Relaxed point defects in AgGe2Li3Zn2O8 (P-4)

Each is one defect in a periodic cell, named by the atoms that it adds and removes. Nearby atoms may have rearranged, and its site needn't be the most stable one. Unless it was free, the lattice is the bulk crystal's, which may come from another functional.

Ge in place of one O atom (Ag4Ge9Li12O31Zn8, charge +2), loosely relaxed in r2SCAN:
64
Lattice="-9.4641 0 0 0 -9.4641 0 -4.7321 -4.7321 8.2789" pbc="T T T"
Ge -7.049 -2.423 0.004
Ge -7.01 -7.011 0.061
Ge -2.466 -7.049 0.091
Ag -9.431 -4.793 0.093
Ag -4.777 -9.494 0.206
O -8.109 -1.439 1.031
O -1.476 -8.118 1.105
O -6.017 -3.402 1.076
O -1.378 -3.364 1.094
O -3.31 -1.468 1.076
O -3.418 -6.031 1.192
O -6.099 -7.979 1.276
O -8.002 -6.131 1.28
Li -7.103 -9.618 2.071
Li -2.371 -9.546 2.132
Zn -9.633 -7.059 2.087
Zn -9.509 -2.343 2.083
Li -2.384 -4.711 2.205
Li -7.113 -4.603 2.159
Zn -4.712 -2.382 2.16
Zn -4.612 -7.109 2.255
Li -7.179 -7.199 2.622
O -8.521 -8.486 2.927
O -10.543 -10.569 3.19
O -5.753 -10.541 3.226
O -3.769 -3.749 3.221
O -8.418 -3.606 3.194
O -3.65 -8.425 3.297
O -10.516 -5.775 3.263
O -5.877 -5.988 3.557
Ge -9.462 -9.471 4.069
Li -2.372 -2.386 4.131
Li -7.097 -11.805 4.167
Ge -4.65 -9.567 4.226
Li -11.829 -7.107 4.22
Ge -9.512 -4.608 4.165
Ge -4.744 -4.743 4.307
O -3.57 -10.63 5.143
O -8.373 -10.483 5.064
O -10.482 -8.413 5.082
Ge -7.067 -7.094 5.098
O -10.602 -3.586 5.118
O -5.811 -3.665 5.231
O -3.665 -5.771 5.268
O -8.492 -5.547 5.312
O -5.604 -8.591 5.4
Li -9.725 -6.94 6.012
Li -9.508 -11.755 6.149
Zn -11.747 -9.521 6.131
Zn -11.806 -4.659 6.241
Li -4.688 -11.831 6.263
Zn -7.14 -9.592 6.267
Li -4.542 -7.186 6.307
Zn -7.149 -4.501 6.364
O -6.416 -6.377 6.866
O -12.71 -8.194 7.2
O -10.863 -6.092 7.198
O -12.751 -12.76 7.307
O -8.244 -12.705 7.282
O -6.129 -10.915 7.251
O -10.705 -10.711 7.334
Ag -9.104 -9.101 7.951
Ge -7.309 -7.408 8.238
Ag -4.877 -4.82 8.206

Ge in place of one O atom (Ag4Ge9Li12O31Zn8, charge +4), loosely relaxed in r2SCAN:
64
Lattice="-9.4641 0 0 0 -9.4641 0 -4.7321 -4.7321 8.2789" pbc="T T T"
Ge -7.127 -7.141 0.008
Ag -4.817 -9.451 0.052
Ag -0.068 -0.119 0.065
O -1.435 -8.09 1.039
O -3.295 -6.078 1.027
O -1.391 -3.38 1.028
O -3.352 -1.393 1.049
O -6.08 -3.329 1.066
O -8.069 -1.429 1.115
O -6.234 -7.991 1.379
O -8.024 -6.237 1.357
Zn -9.877 -6.73 1.85
Li -6.883 -9.783 1.991
Zn -9.472 -2.444 2.046
Li -2.402 -9.477 2.07
Zn -4.447 -7.15 2.088
Li -2.42 -4.673 2.105
Li -7.12 -4.515 2.07
Zn -4.695 -2.387 2.097
Ge -7.185 -7.146 2.946
O -10.543 -10.547 3.043
O -5.796 -5.871 3.02
O -3.73 -3.734 3.127
O -5.728 -10.572 3.187
O -3.618 -8.438 3.21
O -8.458 -3.681 3.159
O -10.619 -5.758 3.25
Li -7.072 -2.412 4.048
Ge -4.765 -4.764 4.116
Li -2.489 -2.492 4.117
Ge -4.687 -9.51 4.158
Li -2.403 -7.1 4.199
Ge -9.51 -4.696 4.172
Ge -9.728 -9.73 4.318
O -8.384 -10.552 5.025
O -5.852 -3.709 5.013
O -3.619 -10.578 5.103
O -5.76 -8.461 5.13
O -10.548 -8.445 5.129
O -8.419 -5.759 5.104
O -3.724 -5.816 5.076
O -10.595 -3.646 5.111
Li -7.082 -7.103 5.574
Li -4.728 -11.91 6.082
Zn -7.068 -9.567 6.125
Zn -11.899 -4.731 6.112
Zn -7.132 -4.635 6.129
Li -9.556 -11.916 6.201
Zn -11.912 -9.534 6.238
Li -9.551 -7.063 6.154
Li -4.644 -7.11 6.166
O -8.01 -8.042 6.996
O -6.178 -6.14 7.025
O -8.189 -12.828 7.143
O -6.097 -10.95 7.084
O -10.893 -6.078 7.138
O -12.854 -12.85 7.246
O -12.808 -8.112 7.188
O -10.858 -10.867 7.267
Ag -4.774 -9.523 8.136
Ge -7.149 -11.861 8.177
Ag -9.393 -9.377 8.163
Ge -7.1 -7.097 8.23
Ge -11.815 -7.101 8.251

Ge in place of one O atom (Ag4Ge9Li12O31Zn8, charge -2), loosely relaxed in r2SCAN:
64
Lattice="-9.4641 0 0 0 -9.4641 0 -4.7321 -4.7321 8.2789" pbc="T T T"
Ag -4.667 -0.322 0.012
Ag -9.355 -9.417 0.14
Ge -2.346 -7.123 0.122
Ge -2.369 -2.345 0.138
Ag -4.5 -4.924 0.174
O -6.112 -8.135 0.985
O -7.864 -1.371 0.988
O -8.07 -6.126 1.069
O -1.301 -8.059 1.222
O -6.137 -3.38 1.184
O -1.281 -3.299 1.255
O -3.249 -6.284 1.429
O -3.156 -1.296 1.434
Zn -4.701 -2.362 2.05
Zn -9.28 -2.256 1.988
Li -7.026 -9.488 2.091
Zn -4.869 -7.185 2.141
Li -7.114 -4.753 2.083
Zn -9.379 -7.058 2.194
Li -2.334 -4.684 2.18
Li -2.257 -9.379 2.294
O -10.346 -10.513 3.094
O -8.321 -3.592 3.08
O -5.779 -10.569 3.193
O -8.298 -8.363 3.204
O -3.762 -8.42 3.17
O -5.877 -5.847 3.171
O -3.719 -3.685 3.189
O -10.444 -5.776 3.288
Li -2.558 -7.064 3.848
Li -2.324 -2.273 3.916
Ge -9.362 -9.464 4.134
Ge -4.815 -4.751 4.096
Ge -9.405 -4.543 4.086
Li -7.052 -2.379 4.085
Ge -4.731 -9.516 4.172
Li -7.144 -7.163 4.364
O -10.677 -8.436 4.797
O -8.342 -10.626 5.02
O -3.712 -5.804 5.017
O -10.547 -3.536 5.007
O -3.608 -10.567 5.069
O -8.377 -5.595 5.068
O -5.842 -3.709 5.111
O -5.742 -8.498 5.205
Li -10.034 -6.708 5.395
Zn -11.948 -4.577 5.966
Li -4.757 -11.84 6.101
Zn -11.75 -9.475 6.095
Li -9.416 -11.807 6.184
Li -4.698 -7.102 6.227
Zn -7.161 -9.524 6.294
Zn -7.071 -4.77 6.288
O -10.999 -5.939 6.937
Ge -8.695 -7.88 6.966
O -12.867 -12.744 7.087
O -10.834 -10.863 7.141
O -12.702 -8.105 7.128
O -6.081 -10.962 7.227
O -8.087 -12.841 7.318
O -6.006 -6.067 7.315
Ge -11.843 -11.835 8.212
Ag -4.778 -9.386 8.219
Ge -11.606 -7.125 8.151

Ge in place of one O atom (Ag4Ge9Li12O31Zn8, charge +3, atomic moments summing to 0.8 μB), loosely relaxed in r2SCAN:
64
Lattice="-9.4641 0 0 0 -9.4641 0 -4.7321 -4.7321 8.2789" pbc="T T T"
Ge -7.014 -7.01 0.026
Ge -2.447 -7.05 0.088
Ag -9.448 -4.786 0.085
Ag -4.778 -9.512 0.233
O -8.107 -1.419 1.033
O -1.457 -8.115 1.112
O -6.021 -3.393 1.051
O -1.378 -3.361 1.105
O -3.309 -1.484 1.081
O -8.008 -6.134 1.248
O -3.415 -6.033 1.179
O -6.107 -7.972 1.256
Li -7.195 -4.544 2.043
Li -7.109 -9.601 2.095
Li -2.358 -9.549 2.131
Zn -9.61 -7.071 2.096
Zn -9.503 -2.335 2.087
Zn -4.576 -7.181 2.176
Li -2.393 -4.725 2.216
Zn -4.73 -2.395 2.161
Li -7.15 -7.15 2.565
O -8.441 -8.386 3.094
O -10.509 -10.53 3.181
O -5.771 -10.543 3.217
O -3.821 -3.797 3.211
O -8.407 -3.616 3.181
O -3.658 -8.421 3.307
O -10.512 -5.795 3.257
O -5.937 -6.101 3.718
Ge -9.453 -9.459 4.116
Ge -9.483 -4.643 4.132
Li -11.817 -11.834 4.153
Li -7.105 -11.812 4.175
Ge -4.685 -9.554 4.205
Li -11.828 -7.11 4.231
Ge -4.76 -4.761 4.346
O -8.371 -10.495 5.084
O -10.495 -8.412 5.108
Ge -6.962 -7.009 5.078
O -10.541 -3.627 5.12
O -3.624 -10.59 5.162
O -8.407 -5.653 5.233
O -5.833 -3.681 5.245
O -5.724 -8.523 5.323
O -3.661 -5.778 5.282
Li -9.715 -6.958 6.017
Zn -11.771 -9.505 6.14
Li -9.492 -11.769 6.156
Zn -11.786 -4.662 6.227
Li -4.705 -11.827 6.257
Zn -7.182 -9.589 6.301
Li -4.531 -7.168 6.324
Zn -7.155 -4.511 6.398
O -6.42 -6.394 6.824
O -6.131 -10.907 7.239
O -12.728 -8.177 7.206
O -10.846 -6.084 7.188
O -12.747 -12.758 7.268
O -8.239 -12.724 7.302
O -10.708 -10.708 7.31
Ag -9.126 -9.103 7.956
Ag -4.847 -4.791 8.223
Ge -7.316 -7.43 8.25
Ge -11.783 -7.13 8.27

Ge in place of one O atom (Ag4Ge9Li12O31Zn8, charge -1, atomic moments summing to 0.7 μB), loosely relaxed in r2SCAN:
64
Lattice="-9.4641 0 0 0 -9.4641 0 -4.7321 -4.7321 8.2789" pbc="T T T"
Ag -4.656 -0.311 0.018
Ag -9.371 -9.403 0.104
Ge -2.321 -7.154 0.118
Ag -4.573 -4.94 0.131
Ge -2.339 -2.324 0.216
O -6.1 -8.126 0.974
O -6.061 -3.35 1.03
O -7.909 -1.368 1.037
O -8.062 -6.118 1.06
O -1.303 -8.07 1.25
O -3.247 -6.242 1.347
O -1.278 -3.309 1.306
O -3.165 -1.283 1.471
Li -7.081 -4.722 2.033
Li -7.037 -9.462 2.097
Zn -4.839 -7.17 2.112
Zn -9.292 -2.27 2.063
Zn -4.723 -2.328 2.082
Zn -9.366 -7.059 2.192
Li -2.317 -4.709 2.204
Li -2.264 -9.373 2.335
O -10.362 -10.515 3.121
O -5.858 -5.83 3.128
O -3.737 -3.69 3.148
O -8.284 -3.612 3.092
O -5.809 -10.561 3.189
O -8.304 -8.366 3.214
O -3.777 -8.399 3.185
O -10.431 -5.795 3.299
Li -2.55 -7.071 3.88
Li -2.327 -2.293 3.925
Ge -9.367 -9.467 4.144
Ge -4.809 -4.752 4.086
Ge -9.374 -4.575 4.089
Li -7.055 -2.374 4.121
Ge -4.76 -9.505 4.167
Li -7.107 -7.133 4.267
O -10.663 -8.438 4.839
O -8.346 -10.617 5.042
O -3.709 -5.799 5.018
O -10.519 -3.564 5.005
O -3.637 -10.564 5.054
O -8.353 -5.638 5.076
O -5.834 -3.719 5.109
O -5.785 -8.492 5.198
Li -10.036 -6.715 5.414
Zn -11.926 -4.589 5.96
Li -4.748 -11.853 6.094
Zn -11.795 -9.478 6.069
Li -9.423 -11.821 6.176
Li -4.733 -7.105 6.202
Zn -7.136 -9.564 6.306
Zn -7.06 -4.768 6.284
Ge -8.606 -7.839 6.967
O -11 -5.963 6.967
O -12.844 -12.753 7.079
O -10.842 -10.838 7.129
O -12.745 -8.107 7.118
O -6.066 -10.985 7.225
O -8.078 -12.849 7.31
O -6.025 -6.084 7.33
Ge -11.721 -7.083 8.147
Ge -11.837 -11.831 8.206
Ag -4.804 -9.394 8.244

Ge in place of one Li atom (Ag4Ge9Li11O32Zn8, charge +3), loosely relaxed in r2SCAN:
64
Lattice="-9.4641 0 0 0 -9.4641 0 -4.7321 -4.7321 8.2789" pbc="T T T"
Ge -7.122 -7.079 0.012
Ge -2.34 -7.112 0.011
Ag -9.408 -4.688 0
Ge -7.1 -2.443 0.012
Ge -2.367 -2.289 0.012
Ag -4.742 -9.35 0.159
Ag -4.712 -4.847 0.159
O -1.37 -8.101 1.119
O -8.092 -6.1 1.128
O -6.078 -3.366 1.095
O -1.418 -3.332 1.06
O -8.045 -1.4 1.063
O -3.386 -1.368 1.1
O -6.165 -8.044 1.153
O -3.291 -6.15 1.159
Li -7.082 -9.468 2.105
Li -2.375 -9.434 2.147
Zn -9.467 -7.101 2.101
Zn -4.731 -7.096 2.127
Li -7.096 -4.759 2.147
Li -2.387 -4.723 2.109
Zn -9.466 -2.365 2.095
Zn -4.736 -2.367 2.177
O -10.496 -10.502 3.186
O -5.8 -10.528 3.166
O -8.381 -8.361 3.191
O -3.681 -8.385 3.185
O -10.548 -5.835 3.192
O -5.785 -5.809 3.184
O -8.435 -3.691 3.185
O -3.667 -3.665 3.169
Li -6.937 -7.189 4.002
Li -2.532 -7 4.008
Li -2.398 -11.808 4.127
Ge -9.359 -9.509 4.094
Ge -4.734 -9.47 4.121
Ge -9.571 -4.684 4.093
Ge -4.734 -4.724 4.122
Li -7.071 -2.383 4.127
O -8.382 -10.536 5.135
O -3.656 -10.531 5.065
O -5.803 -8.428 5.107
O -3.665 -5.767 5.11
O -10.551 -3.66 5.134
O -5.813 -3.664 5.065
O -10.361 -8.358 5.201
O -8.57 -5.837 5.2
Li -4.735 -11.828 6.139
Zn -7.022 -9.549 6.099
Ge -9.464 -7.099 6.121
Li -4.738 -7.097 6.094
Zn -11.909 -4.649 6.103
Li -9.469 -11.827 6.177
Zn -11.918 -9.555 6.197
Zn -7.018 -4.637 6.197
O -12.753 -8.03 7.063
O -8.212 -7.956 7.09
O -10.715 -6.24 7.089
O -6.18 -6.159 7.066
O -12.823 -12.813 7.193
O -8.068 -12.807 7.168
O -10.861 -10.841 7.172
O -6.102 -10.838 7.196
Ag -4.778 -4.778 8.27

Ge in place of one Li atom (Ag4Ge9Li11O32Zn8, charge +1), loosely relaxed in r2SCAN:
64
Lattice="-9.4641 0 0 0 -9.4641 0 -4.7321 -4.7321 8.2789" pbc="T T T"
Ag -9.404 -9.377 0.018
Ag -4.735 -0.142 0.017
Ge -2.185 -2.383 0.058
Ge -7.27 -2.339 0.071
O -6.096 -8.099 1.044
O -3.378 -6.089 1.039
O -1.422 -8.057 1.122
O -8.052 -6.134 1.122
O -6.213 -3.303 1.126
O -3.248 -1.435 1.121
O -1.282 -3.365 1.214
O -8.186 -1.383 1.24
Li -2.336 -9.452 2.119
Li -7.093 -9.446 2.121
Zn -9.467 -7.098 2.087
Zn -4.736 -7.094 2.064
Li -7.137 -4.746 2.123
Li -2.376 -4.748 2.122
Zn -4.732 -2.365 2.07
Zn -9.469 -2.381 2.323
O -5.752 -10.525 3.128
O -3.643 -8.371 3.101
O -5.826 -5.822 3.107
O -3.712 -3.668 3.132
O -8.399 -8.36 3.178
O -10.533 -5.838 3.183
O -10.536 -10.474 3.258
O -8.397 -3.735 3.27
Li -2.401 -11.795 4.118
Ge -4.686 -9.445 4.058
Li -7.037 -7.146 4.053
Li -2.431 -7.05 4.051
Ge -4.78 -4.748 4.062
Li -7.069 -2.404 4.112
Ge -9.408 -9.441 4.15
Ge -9.523 -4.766 4.166
O -5.76 -8.398 5.014
O -3.703 -5.797 5.016
O -8.362 -10.519 5.092
O -3.634 -10.476 5.063
O -10.571 -3.683 5.098
O -5.831 -3.718 5.064
O -10.43 -8.333 5.186
O -8.504 -5.875 5.208
Zn -6.928 -9.569 6.04
Li -9.468 -11.832 6.137
Li -4.737 -11.827 6.069
Li -4.732 -7.094 6.088
Zn -12.008 -4.626 6.053
Zn -11.861 -9.46 6.184
Zn -7.067 -4.733 6.188
Ge -9.471 -7.112 6.509
O -12.84 -12.688 7.113
O -6.096 -10.958 7.115
O -8.111 -12.857 7.166
O -10.816 -10.796 7.169
O -7.753 -8.207 7.175
O -12.862 -8.072 7.164
O -6.046 -6.1 7.174
O -11.175 -5.945 7.221
Ge -11.806 -11.803 8.253
Ge -7.127 -11.849 8.252
Ag -4.769 -9.542 8.252
Ag -9.449 -9.309 8.276

Ge in place of one Li atom (Ag4Ge9Li11O32Zn8, charge +2, atomic moments summing to 0.8 μB), loosely relaxed in r2SCAN:
64
Lattice="-9.4641 0 0 0 -9.4641 0 -4.7321 -4.7321 8.2789" pbc="T T T"
Ag -9.43 -9.397 0.038
Ag -0.021 -4.797 0.026
Ge -7.204 -2.405 0.048
Ge -2.252 -2.323 0.046
Ag -4.738 -0.088 0.003
O -6.091 -8.104 1.058
O -1.425 -8.058 1.124
O -8.044 -6.137 1.129
O -3.38 -6.087 1.054
O -6.159 -3.334 1.128
O -3.304 -1.405 1.126
O -1.337 -3.339 1.157
O -8.122 -1.398 1.164
Li -7.074 -9.457 2.112
Li -2.356 -9.433 2.138
Zn -9.468 -7.098 2.083
Zn -4.735 -7.095 2.078
Li -7.116 -4.763 2.141
Li -2.395 -4.736 2.11
Zn -4.733 -2.367 2.132
Zn -9.465 -2.368 2.246
O -5.767 -10.519 3.149
O -3.655 -8.365 3.136
O -5.814 -5.829 3.139
O -10.511 -10.467 3.24
O -8.384 -8.356 3.176
O -10.549 -5.839 3.179
O -8.421 -3.731 3.246
O -3.698 -3.675 3.153
Li -6.983 -7.181 4.028
Li -2.488 -7.013 4.027
Li -2.399 -11.799 4.129
Ge -9.374 -9.454 4.138
Ge -4.697 -9.447 4.085
Ge -9.558 -4.742 4.143
Ge -4.769 -4.748 4.087
Li -7.069 -2.398 4.13
O -8.358 -10.523 5.108
O -3.632 -10.491 5.062
O -5.768 -8.404 5.055
O -3.698 -5.791 5.06
O -10.576 -3.674 5.11
O -5.834 -3.705 5.063
O -10.357 -8.32 5.237
O -8.584 -5.878 5.253
Li -9.468 -11.829 6.14
Li -4.736 -11.828 6.096
Zn -6.961 -9.547 6.066
Li -4.734 -7.096 6.105
Zn -11.972 -4.647 6.075
Zn -11.875 -9.499 6.192
Zn -7.057 -4.699 6.194
Ge -9.469 -7.108 6.385
O -12.821 -12.74 7.139
O -6.108 -10.909 7.14
O -7.912 -8.058 7.084
O -11.002 -6.123 7.096
O -8.105 -12.835 7.16
O -10.821 -10.818 7.165
O -12.842 -8.091 7.151
O -6.076 -6.092 7.159
Ge -11.804 -11.817 8.265
Ge -7.125 -11.836 8.263
Ag -9.448 -9.36 8.26

Ge in place of one Ag atom (Ag3Ge9Li12O32Zn8, charge +3), relaxed in r2SCAN:
64
Lattice="-9.4641 0 0 0 -9.4641 0 -4.7321 -4.7321 8.2789" pbc="T T T"
Ag -4.755 -4.732 0.01
Ag -4.749 -9.469 0.093
Ge -7.185 -7.148 0.118
Ge -2.324 -2.316 0.12
O -1.123 -8.292 0.858
O -8.388 -1.164 0.856
O -3.241 -6.259 1.082
O -1.315 -3.32 1.144
O -6.271 -3.206 1.081
O -6.191 -8.123 1.185
O -8.189 -6.148 1.151
O -3.315 -1.347 1.195
Zn -4.717 -7.131 2.117
Li -2.363 -4.763 2.103
Li -7.154 -4.701 2.105
Zn -4.798 -2.334 2.119
Li -7.105 -9.441 2.25
Li -2.42 -9.495 2.264
Zn -9.476 -7.081 2.276
Zn -9.499 -2.383 2.273
O -5.797 -5.795 3.073
O -3.717 -3.67 3.074
O -10.515 -10.494 3.195
O -5.832 -10.532 3.195
O -8.459 -8.436 3.195
O -3.683 -8.393 3.196
O -10.567 -5.814 3.205
O -8.411 -3.651 3.204
Ge -4.758 -4.733 4.049
Ge -4.759 -9.462 4.141
Li -7.104 -7.118 4.061
Ge -9.49 -4.732 4.137
Li -2.414 -2.348 4.061
Li -7.102 -11.802 4.219
Ge -9.488 -9.464 4.234
Li -2.417 -7.122 4.218
O -3.689 -10.537 5.085
O -5.828 -8.388 5.084
O -8.41 -5.81 5.072
O -3.729 -5.76 5.087
O -10.571 -3.654 5.069
O -5.787 -3.705 5.086
O -8.426 -10.503 5.21
O -10.551 -8.424 5.207
Li -4.783 -11.807 6.023
Li -4.741 -7.115 6.027
Zn -11.835 -4.744 6.003
Zn -7.145 -4.719 6.004
Li -9.523 -11.86 6.173
Zn -11.888 -9.503 6.161
Zn -7.09 -9.422 6.164
Li -9.462 -7.066 6.175
O -8.078 -12.899 7.129
O -6.098 -10.897 7.089
O -12.879 -8.022 7.084
O -10.899 -6.023 7.133
O -11.017 -10.979 7.191
O -7.96 -7.943 7.191
O -13.052 -13.096 7.42
O -5.923 -5.832 7.419
Ge -7.072 -11.894 8.153
Ag -4.746 -9.468 8.208
Ge -11.904 -7.033 8.154
Ge -4.76 -14.193 8.276

Ge in place of one Ag atom (Ag3Ge9Li12O32Zn8, charge +1), loosely relaxed in r2SCAN:
64
Lattice="-9.4641 0 0 0 -9.4641 0 -4.7321 -4.7321 8.2789" pbc="T T T"
Ag -4.726 -9.459 0.034
Ge -7.044 -7.054 0.059
Ag -4.731 -4.723 0.115
Ge -2.409 -2.417 0.054
O -8.251 -1.269 0.928
O -1.226 -8.178 0.959
O -3.253 -6.189 1.131
O -8.064 -6.1 1.149
O -1.398 -3.372 1.148
O -6.22 -3.26 1.129
O -6.088 -8.051 1.167
O -3.365 -1.415 1.161
Zn -9.457 -7.085 2.148
Zn -9.469 -2.378 2.136
Li -2.385 -9.49 2.157
Li -7.083 -9.441 2.159
Zn -4.684 -7.087 2.161
Li -2.363 -4.753 2.155
Li -7.103 -4.705 2.15
Zn -4.775 -2.374 2.155
O -10.504 -10.52 3.141
O -5.808 -10.524 3.184
O -8.414 -8.406 3.15
O -3.652 -8.402 3.189
O -10.518 -5.813 3.176
O -5.768 -5.79 3.172
O -3.694 -3.667 3.174
O -8.408 -3.645 3.172
Ge -9.462 -9.464 4.13
Ge -4.731 -9.465 4.135
Li -7.092 -7.106 4.082
Ge -9.462 -4.729 4.121
Li -2.37 -2.356 4.086
Li -7.108 -11.818 4.187
Li -11.82 -7.11 4.188
Ge -4.73 -4.73 4.155
O -8.399 -10.513 5.1
O -3.655 -10.523 5.089
O -10.525 -8.417 5.098
O -5.805 -8.406 5.087
O -8.399 -5.798 5.076
O -3.665 -5.767 5.143
O -10.52 -3.657 5.075
O -5.792 -3.697 5.146
Li -9.459 -11.819 6.144
Li -4.725 -11.783 6.102
Zn -11.818 -9.477 6.132
Zn -7.105 -9.454 6.131
Li -9.464 -7.105 6.137
Li -4.736 -7.145 6.094
Zn -7.133 -4.768 6.121
Zn -11.782 -4.701 6.112
O -8.062 -12.822 7.144
O -6.104 -10.851 7.124
O -12.812 -8.064 7.109
O -10.848 -6.099 7.142
O -10.829 -10.827 7.189
O -8.094 -8.096 7.18
O -12.758 -12.825 7.257
O -6.148 -6.118 7.256
Ge -4.736 -4.724 8.042
Ge -7.055 -11.853 8.23
Ge -11.868 -7.061 8.219
Ag -14.183 -9.458 8.27

Ge in place of one Ag atom (Ag3Ge9Li12O32Zn8, charge +2, atomic moments summing to 0.8 μB), loosely relaxed in r2SCAN:
64
Lattice="-9.4641 0 0 0 -9.4641 0 -4.7321 -4.7321 8.2789" pbc="T T T"
Ag -4.724 -9.464 0.042
Ge -7.081 -7.086 0.105
Ag -4.726 -4.729 0.082
Ge -2.374 -2.374 0.105
O -1.095 -8.3 0.84
O -8.368 -1.161 0.833
O -3.192 -6.264 1.106
O -6.269 -3.197 1.101
O -6.112 -8.085 1.186
O -8.102 -6.118 1.168
O -1.357 -3.352 1.162
O -3.345 -1.381 1.189
Zn -4.669 -7.116 2.139
Li -2.35 -4.773 2.131
Li -7.114 -4.69 2.128
Zn -4.793 -2.348 2.139
Li -2.378 -9.495 2.197
Li -7.084 -9.431 2.196
Zn -9.446 -7.095 2.206
Zn -9.477 -2.373 2.197
O -5.763 -5.795 3.11
O -3.698 -3.668 3.11
O -10.493 -10.503 3.171
O -5.816 -10.52 3.194
O -8.425 -8.426 3.177
O -3.643 -8.406 3.196
O -10.52 -5.825 3.188
O -8.403 -3.638 3.184
Ge -4.73 -9.463 4.141
Li -7.082 -7.114 4.062
Ge -9.461 -4.73 4.124
Ge -4.73 -4.732 4.09
Li -2.38 -2.348 4.06
Li -7.096 -11.808 4.211
Ge -9.461 -9.466 4.192
Li -11.833 -7.118 4.211
O -3.657 -10.531 5.088
O -5.803 -8.396 5.088
O -8.391 -5.805 5.069
O -3.685 -5.757 5.111
O -10.532 -3.653 5.065
O -5.774 -3.703 5.107
O -8.396 -10.507 5.162
O -10.527 -8.42 5.156
Li -4.729 -11.806 6.06
Li -4.738 -7.117 6.06
Zn -7.116 -4.755 6.054
Zn -11.803 -4.7 6.052
Li -9.472 -11.839 6.162
Zn -11.843 -9.482 6.153
Zn -7.08 -9.439 6.157
Li -9.456 -7.085 6.159
O -8.043 -12.869 7.124
O -6.071 -10.879 7.103
O -12.85 -8.039 7.094
O -10.875 -6.051 7.124
O -10.897 -10.887 7.202
O -8.025 -8.029 7.198
O -12.87 -12.934 7.371
O -6.047 -5.991 7.371
Ge -4.73 -4.728 8.068
Ge -7.018 -11.902 8.178
Ge -11.904 -7.021 8.172
Ag -14.186 -9.464 8.264

Ge in place of one Zn atom (Ag4Ge9Li12O32Zn7, charge +2), loosely relaxed in r2SCAN:
64
Lattice="-9.4641 0 0 0 -9.4641 0 -4.7321 -4.7321 8.2789" pbc="T T T"
Ge -2.374 -2.394 0.007
Ge -7.086 -2.339 0.003
Ag -4.756 -9.448 0.061
Ag -4.691 -4.75 0.066
O -1.387 -3.364 1.127
O -6.125 -3.342 1.104
O -8.072 -1.373 1.129
O -3.332 -1.393 1.113
O -6.176 -8.056 1.184
O -1.223 -7.95 1.16
O -8.236 -6.252 1.161
O -3.282 -6.148 1.19
Li -7.071 -9.518 2.132
Li -2.401 -9.506 2.136
Ge -9.461 -7.098 2.132
Li -7.064 -4.69 2.133
Li -2.396 -4.681 2.133
Zn -9.462 -2.37 2.107
Zn -4.731 -2.369 2.116
Zn -4.733 -7.099 2.161
O -10.535 -10.533 3.141
O -8.58 -8.307 3.095
O -10.346 -5.893 3.094
O -8.387 -3.665 3.142
O -5.781 -10.536 3.164
O -3.665 -8.409 3.159
O -5.799 -5.787 3.157
O -3.681 -3.661 3.167
Ge -4.723 -9.476 4.124
Ge -4.741 -4.721 4.123
Li -7.058 -2.357 4.101
Li -2.406 -2.374 4.102
Ge -9.549 -9.488 4.162
Li -2.487 -7.173 4.234
Li -6.982 -7.025 4.226
Ge -9.373 -4.713 4.157
O -10.53 -3.724 5.048
O -8.39 -10.476 5.053
O -3.654 -10.518 5.096
O -10.562 -8.404 5.115
O -5.798 -8.407 5.064
O -8.364 -5.798 5.116
O -3.667 -5.792 5.065
O -5.81 -3.682 5.097
Li -4.734 -11.829 6.098
Zn -7.091 -9.435 6.12
Li -4.737 -7.098 6.125
Zn -11.834 -4.765 6.114
Li -9.466 -11.829 6.167
Zn -11.863 -9.472 6.174
Li -9.465 -7.098 6.183
Zn -7.068 -4.727 6.174
O -12.813 -12.815 7.134
O -6.105 -10.838 7.145
O -12.786 -8.028 7.139
O -6.139 -6.16 7.149
O -8.032 -12.818 7.229
O -10.889 -10.834 7.234
O -8.078 -8.098 7.162
O -10.844 -6.091 7.166
Ag -4.729 -9.382 8.138
Ag -4.712 -4.814 8.128
Ge -11.842 -11.891 8.272
Ge -7.08 -11.769 8.273

Ge in place of one Zn atom (Ag4Ge9Li12O32Zn7, charge +1, atomic moments summing to 0.6 μB), loosely relaxed in r2SCAN:
64
Lattice="-9.4641 0 0 0 -9.4641 0 -4.7321 -4.7321 8.2789" pbc="T T T"
Ag -4.748 -9.445 0.031
Ag -4.71 -4.752 0.035
Ge -7.09 -2.35 0
Ge -2.37 -2.383 0
O -1.392 -3.359 1.124
O -6.125 -3.343 1.112
O -8.07 -1.379 1.126
O -3.335 -1.392 1.112
O -6.161 -8.067 1.171
O -1.293 -7.991 1.162
O -8.165 -6.211 1.169
O -3.292 -6.13 1.173
Li -7.079 -9.507 2.127
Li -2.408 -9.509 2.148
Ge -9.467 -7.098 2.102
Zn -4.729 -7.095 2.141
Li -7.056 -4.69 2.149
Li -2.384 -4.691 2.133
Zn -9.462 -2.371 2.108
Zn -4.73 -2.368 2.116
O -8.558 -8.318 3.109
O -10.372 -5.881 3.12
O -10.543 -10.544 3.154
O -5.787 -10.537 3.165
O -3.673 -8.403 3.17
O -5.787 -5.791 3.168
O -8.383 -3.658 3.158
O -3.674 -3.66 3.17
Ge -4.733 -9.473 4.127
Ge -4.73 -4.724 4.131
Li -7.064 -2.356 4.113
Li -2.397 -2.378 4.119
Ge -9.544 -9.481 4.151
Li -2.472 -7.174 4.229
Li -6.988 -7.024 4.223
Ge -9.384 -4.715 4.16
O -8.394 -10.481 5.048
O -3.666 -10.519 5.095
O -10.568 -8.409 5.115
O -5.806 -8.405 5.071
O -8.356 -5.791 5.116
O -3.658 -5.793 5.074
O -10.531 -3.712 5.057
O -5.8 -3.677 5.095
Li -9.459 -11.829 6.137
Li -4.732 -11.83 6.114
Zn -7.104 -9.439 6.127
Li -4.732 -7.1 6.132
Zn -11.824 -4.758 6.13
Zn -11.864 -9.48 6.179
Li -9.463 -7.1 6.167
Zn -7.062 -4.72 6.181
O -12.804 -12.811 7.128
O -6.119 -10.841 7.131
O -12.798 -8.038 7.139
O -6.124 -6.158 7.143
O -8.06 -12.8 7.183
O -10.859 -10.855 7.182
O -8.082 -8.083 7.157
O -10.841 -6.115 7.157
Ag -4.72 -9.424 8.193
Ag -4.732 -4.772 8.19
Ge -11.821 -11.876 8.262
Ge -7.097 -11.783 8.263
